Relaxed structures: Pm-3n Nb3Te(110) on Fm-3m K2S(110)

1 cell of Nb3Te(110) on 1 of K2S(110), with [001] along [1-10]; the film is strained by −0.9% and −0.9% in the plane and +0.7% along its normal. The learned potential PET-MAD placed the film on the substrate, for up to three pairs of terminations. DFT then relaxed up to 6 Å on each side of the interface, with the rest of the substrate held and the rest of the film rigid, and the same atoms of each slab alone.

The interface (14 K, 24 Nb, 7 S and 8 Te atoms), relaxed in r2SCAN+rVV10:
53
Lattice="5.2082 0 0 0 7.3655 0 0 0 44.8" pbc="T T F"
K 2.602 1.71 6.524
K 2.602 5.657 6.523
S 5.204 7.364 6.692
S 2.598 3.683 9.039
K 5.205 1.86 9.152
K 5.205 5.505 9.156
S 0 0 11.704
K 2.604 1.841 11.704
K 2.604 5.524 11.704
K 0 1.841 14.308
S 2.604 3.683 14.308
K 0 5.524 14.308
S 0 0 16.912
K 2.604 1.841 16.912
K 2.604 5.524 16.912
K 5.12 1.844 19.526
S 2.602 3.684 19.452
K 0.083 5.524 19.529
S 5.2 0.005 22.203
K 2.071 2.139 22.167
K 3.121 5.236 22.166
Nb 4.2 1.044 24.344
Nb 0.99 6.331 24.344
Nb 5.199 3.688 25.318
Nb 2.595 3.688 25.38
Nb 1.296 0.895 26.037
Nb 3.893 6.481 26.037
Te 3.904 1.817 27.101
Te 1.284 5.559 27.101
Nb 1.296 2.756 28.007
Nb 3.893 4.62 28.007
Nb 2.595 0.005 28.967
Nb 5.199 0.005 28.966
Nb 3.895 2.765 29.886
Nb 1.294 4.611 29.886
Te 1.291 1.847 30.825
Te 3.898 5.529 30.825
Nb 3.896 0.927 31.766
Nb 1.293 6.449 31.766
Nb 2.594 3.688 32.698
Nb 5.198 3.688 32.695
Nb 1.293 0.928 33.634
Nb 3.897 6.449 33.633
Te 3.898 1.85 34.545
Te 1.292 5.529 34.544
Nb 1.293 2.808 35.519
Nb 3.896 4.574 35.522
Nb 2.595 0.006 36.356
Nb 5.201 0.007 36.357
Nb 3.898 2.684 37.305
Nb 1.288 4.699 37.304
Te 1.291 1.828 38.292
Te 3.892 5.552 38.296

The strained slab of Pm-3n Nb3Te(110) alone (24 Nb and 8 Te atoms), relaxed in r2SCAN+rVV10:
32
Lattice="5.2082 0 0 0 7.3655 0 0 0 26.88" pbc="T T F"
Nb 3.895 1.149 6.518
Nb 1.291 6.229 6.518
Nb 2.594 3.692 7.415
Nb 5.198 3.687 7.415
Nb 1.292 0.876 8.04
Nb 3.896 6.502 8.041
Te 3.895 1.828 9.214
Te 1.291 5.551 9.214
Nb 1.291 2.746 10.053
Nb 3.895 4.633 10.054
Nb 2.594 0.006 11.038
Nb 5.197 0.007 11.039
Nb 3.895 2.766 11.962
Nb 1.293 4.612 11.963
Te 1.29 1.848 12.902
Te 3.897 5.53 12.902
Nb 3.895 0.928 13.843
Nb 1.292 6.451 13.842
Nb 2.594 3.689 14.775
Nb 5.197 3.689 14.772
Nb 1.292 0.929 15.711
Nb 3.896 6.45 15.709
Te 3.897 1.851 16.622
Te 1.291 5.53 16.621
Nb 1.292 2.809 17.596
Nb 3.895 4.575 17.598
Nb 2.594 0.007 18.433
Nb 5.2 0.008 18.434
Nb 3.897 2.685 19.382
Nb 1.287 4.7 19.381
Te 1.291 1.829 20.369
Te 3.892 5.553 20.373

The interface (14 K, 24 Nb, 7 S and 8 Te atoms), relaxed in r2SCAN+rVV10:
53
Lattice="5.2082 0 0 0 7.3655 0 0 0 46.08" pbc="T T F"
K 2.602 1.71 7.004
K 2.602 5.657 7.002
S 5.204 7.364 7.171
S 2.598 3.683 9.519
K 5.205 1.86 9.632
K 5.205 5.505 9.636
S 0 0 12.183
K 2.604 1.841 12.183
K 2.604 5.524 12.183
K 0 1.841 14.787
S 2.604 3.683 14.787
K 0 5.524 14.787
S 0 0 17.391
K 2.604 1.841 17.391
K 2.604 5.524 17.391
S 2.604 3.721 19.923
K 0 1.935 19.993
K 0 5.489 19.963
K 2.604 5.899 22.181
S 0 0.165 22.54
K 2.603 2.023 22.737
Te 5.207 4.142 24.198
Nb 0 7.172 25.024
Nb 2.603 4.871 25.215
Nb 1.287 2.352 26.167
Nb 3.919 2.351 26.167
Nb 2.603 6.955 26.776
Nb 5.207 5.178 26.914
Te 5.207 0.477 27.901
Te 2.604 4.228 27.948
Nb 2.603 1.422 28.8
Nb 5.208 3.301 28.814
Nb 1.299 6.035 29.774
Nb 3.907 6.036 29.774
Nb 5.206 1.421 30.695
Nb 2.604 3.267 30.696
Te 2.602 0.502 31.635
Te 0.001 4.185 31.635
Nb 2.604 5.105 32.575
Nb 5.207 6.948 32.576
Nb 1.301 2.344 33.505
Nb 3.905 2.344 33.508
Nb 2.604 6.952 34.443
Nb -0.001 5.093 34.46
Te 0.001 0.515 35.341
Te 2.603 4.183 35.326
Nb 2.603 1.467 36.346
Nb 5.207 3.235 36.431
Nb 1.305 6.017 37.145
Nb 3.9 6.025 37.142
Nb 2.604 3.331 38.035
Nb 5.202 1.24 38.11
Te 2.597 0.49 39.136

The strained slab of Pm-3n Nb3Te(110) alone (24 Nb and 8 Te atoms), relaxed in r2SCAN+rVV10:
32
Lattice="5.2082 0 0 0 7.3655 0 0 0 28" pbc="T T F"
Te 0.001 4.251 6.513
Nb 2.606 4.915 7.524
Nb 0 7.082 7.571
Nb 1.295 2.391 8.482
Nb 3.917 2.391 8.48
Nb 2.606 6.959 9.17
Nb 0.002 5.205 9.293
Te 0.002 0.546 10.274
Te 2.606 4.249 10.284
Nb 2.606 1.457 11.151
Nb 0.002 3.322 11.186
Nb 1.3 6.073 12.127
Nb 3.911 6.072 12.127
Nb 0.001 1.46 13.057
Nb 2.607 3.306 13.058
Te 2.605 0.542 13.997
Te 0.003 4.225 13.997
Nb 2.607 5.145 14.937
Nb 0.001 6.987 14.938
Nb 1.304 2.383 15.867
Nb 3.908 2.383 15.87
Nb 0.002 5.133 16.822
Nb 2.607 6.992 16.805
Te 0.003 0.554 17.703
Te 2.606 4.223 17.689
Nb 2.606 1.507 18.708
Nb 0.001 3.274 18.793
Nb 1.308 6.057 19.507
Nb 3.902 6.064 19.504
Nb 2.607 3.371 20.397
Nb 5.205 1.28 20.472
Te 2.6 0.529 21.498

The interface (14 K, 24 Nb, 7 S and 8 Te atoms), relaxed in r2SCAN+rVV10:
53
Lattice="5.2082 0 0 0 7.3655 0 0 0 44.8" pbc="T T F"
K 2.602 1.71 6.561
K 2.602 5.657 6.56
S 5.204 7.364 6.729
S 2.598 3.683 9.076
K 5.205 1.86 9.189
K 5.205 5.505 9.193
S 0 0 11.741
K 2.604 1.841 11.741
K 2.604 5.524 11.741
K 0 1.841 14.345
S 2.604 3.683 14.345
K 0 5.524 14.345
S 0 0 16.949
K 2.604 1.841 16.949
K 2.604 5.524 16.949
S 2.599 3.685 19.485
K 5.204 5.492 19.54
K 5.202 1.797 19.616
K 2.6 5.675 21.918
K 2.583 2.191 22.175
S 5.201 7.339 22.25
Te 5.198 3.882 24.342
Te 2.596 0.224 24.585
Nb 5.2 6.838 25.103
Nb 2.594 4.75 25.407
Nb 1.288 2.081 26.331
Nb 3.9 2.081 26.331
Nb 5.198 4.894 27.094
Nb 2.594 6.638 27.209
Te 5.198 0.217 28.105
Te 2.595 3.92 28.146
Nb 2.594 1.165 29.073
Nb 5.198 3.036 29.05
Nb 1.292 5.776 29.99
Nb 3.896 5.776 29.993
Nb 5.197 1.17 30.923
Nb 2.595 3.017 30.923
Te 2.593 0.252 31.863
Te 5.199 3.935 31.863
Nb 2.595 4.855 32.803
Nb 5.197 6.698 32.803
Nb 1.292 2.095 33.724
Nb 3.897 2.094 33.725
Nb 5.199 4.838 34.682
Nb 2.596 6.716 34.681
Te 5.201 0.259 35.535
Te 2.596 3.931 35.536
Nb 2.594 1.224 36.652
Nb 5.199 2.963 36.657
Nb 1.287 5.773 37.334
Nb 3.897 5.782 37.334
Nb 5.193 1.05 38.259
Nb 2.592 3.131 38.257

The strained slab of Pm-3n Nb3Te(110) alone (24 Nb and 8 Te atoms), relaxed in r2SCAN+rVV10:
32
Lattice="5.2082 0 0 0 7.3655 0 0 0 26.88" pbc="T T F"
Te 2.59 0.276 6.5
Te 5.194 3.923 6.501
Nb 2.59 4.764 7.482
Nb 5.195 6.801 7.482
Nb 1.288 2.1 8.431
Nb 3.893 2.099 8.431
Nb 5.195 4.905 9.268
Nb 2.59 6.659 9.268
Te 5.194 0.259 10.242
Te 2.591 3.939 10.241
Nb 2.591 1.169 11.173
Nb 5.195 3.029 11.173
Nb 1.288 5.781 12.104
Nb 3.893 5.782 12.107
Nb 5.194 1.176 13.037
Nb 2.592 3.022 13.037
Te 2.59 0.257 13.977
Te 5.196 3.94 13.977
Nb 2.592 4.86 14.917
Nb 5.194 6.703 14.918
Nb 1.289 2.1 15.838
Nb 3.894 2.099 15.839
Nb 5.196 4.843 16.796
Nb 2.593 6.721 16.796
Te 5.198 0.264 17.649
Te 2.592 3.937 17.65
Nb 2.591 1.229 18.767
Nb 5.195 2.968 18.771
Nb 1.283 5.778 19.448
Nb 3.894 5.787 19.448
Nb 5.19 1.055 20.373
Nb 2.589 3.136 20.371
